Relaxed structures: Cs2TiPCl

Films of Cs2TiPCl with (11-20) faces were cut to different thicknesses. Each has the bulk's composition, and bare surfaces. Indices refer to the conventional cell of the ordered crystal (P-6m2). The in-plane lattice was held at the bulk's, and all atoms relaxed.

The (11-20) surface of Cs2TiPCl (P-6m2), 4.3 Å film, spin-polarized, relaxed in PBEsol (VASP):
10
Lattice="11.4234 0 0 0 7.3649 0 0 0 15.1263" pbc="T T F"
Cs 2.395 3 6.356
Cs 9.028 3 6.356
P 5.712 4.668 6.445
Ti 5.712 6.983 6.805
Cl 0 0.761 6.897
Cl 0 4.443 8.229
Ti 5.712 3.301 8.321
P 5.712 0.986 8.681
Cs 2.395 6.682 8.771
Cs 9.028 6.682 8.771

The (11-20) surface of Cs2TiPCl (P-6m2), 6.4 Å film, spin-polarized, relaxed in PBEsol (VASP):
15
Lattice="11.4234 0 0 0 7.3649 0 0 0 17.2527" pbc="T T F"
Cs 2.752 2.794 6.223
Cs 8.671 2.794 6.223
Cl 0 0.726 6.268
P 5.712 4.807 6.348
Ti 5.712 6.816 7.517
P 5.712 1.679 8.626
Cl 0 3.933 8.626
Ti 5.712 4.132 8.626
Cs 1.888 6.649 8.626
Cs 9.535 6.649 8.626
Ti 5.712 6.816 9.735
P 5.712 4.807 10.905
Cl 0 0.726 10.984
Cs 2.752 2.794 11.03
Cs 8.671 2.794 11.03

The (11-20) surface of Cs2TiPCl (P-6m2), 8.5 Å film, spin-polarized, relaxed in PBEsol (VASP):
20
Lattice="11.4234 0 0 0 7.3649 0 0 0 19.379" pbc="T T F"
Cs 2.325 3.797 5.842
Cs 9.099 3.797 5.842
Cl 0 1.388 6.112
P 5.712 3.8 6.396
Ti 5.712 2.415 8.303
Cl 0 4.856 8.271
Ti 5.712 5.195 8.301
Cs 2.109 0.204 8.51
Cs 9.314 0.204 8.51
P 5.712 0.122 9.147
P 5.712 3.805 10.232
Cs 2.109 3.886 10.869
Cs 9.314 3.886 10.869
Cl 0 1.174 11.108
Ti 5.712 1.513 11.078
Ti 5.712 6.097 11.076
P 5.712 0.118 12.983
Cl 0 5.07 13.267
Cs 2.325 0.114 13.537
Cs 9.099 0.114 13.537
